V3Cr3RhGa (R3)

V3Cr3RhGa was modelled from V6RhGa (Pm-3; itself a constructed crystal) by making a 1 + 1 superlattice of V and Mo (111) planes, then replacing Mo by Cr.

We optimised the atoms and lattice with plane-wave r2SCAN in VASP, keeping the symmetry. For comparison we relaxed it with the machine-learned potential PET-OMat-S.

Computing times, on virtual CPUs of a shared Intel Xeon server
Method | k-points | One run
r2SCAN (VASP) | 8×8×8 | not given
r2SCAN (GPAW) | 8×8×8 | 3.8 min on 8 CPUs
MS2 (VASP) | 8×8×8 | not given
MGGAC (VASP) | 8×8×8 | not given
PET-OMat-S | n/a | under 1 s on 1 CPU
One run is the wall time to compute the 8-atom cell from scratch, at fixed geometry with those k-points, plus any analysis of its bands, orbitals and charges, which differs between methods.

The properties listed below are for a state with no moment on Cr. The density of states is a broadened average over interpolated bands, and can be 20% or more from the value at the Fermi level itself. A review of the runs doubts the density of states, formation energy and volume per atom from r2SCAN (VASP) and MGGAC (VASP), as a missing or small moment may come from starting with too little spin, or none.

The crystal is trigonal (R3). Its primitive cell in JSON:
{"lattice_angstrom": [[-3.2994, -1.9049, -2.6867], [0.0, -3.8099, 2.6867], [-3.2994, 1.9049, 2.6867]], "species": ["Cr", "Cr", "Cr", "V", "V", "V", "Ga", "Rh"], "fractional": [[0.4951, 0.001, 0.7443], [0.999, 0.7443, 0.5049], [0.2557, 0.5049, 0.001], [0.4957, 0.9954, 0.2471], [0.0046, 0.2471, 0.5043], [0.7529, 0.5043, 0.9954], [0.499, 0.501, 0.501], [0.998, 0.002, 0.002]]}

At 0 K, PET-OMat-S finds no imaginary vibration in a supercell of 64 atoms.

Method | Formation energy (eV/atom) | Volume per atom (Å³) | Bulk modulus (GPa) | Density of states at E_F (states/eV per atom)
r2SCAN | −0.038 | 12.66 | n/a | 1.39
PET-OMat-S | −0.154 | 12.92 | 194 | n/a

It has no band gap in r2SCAN, and the states at the Fermi level are mainly Cr d and V d.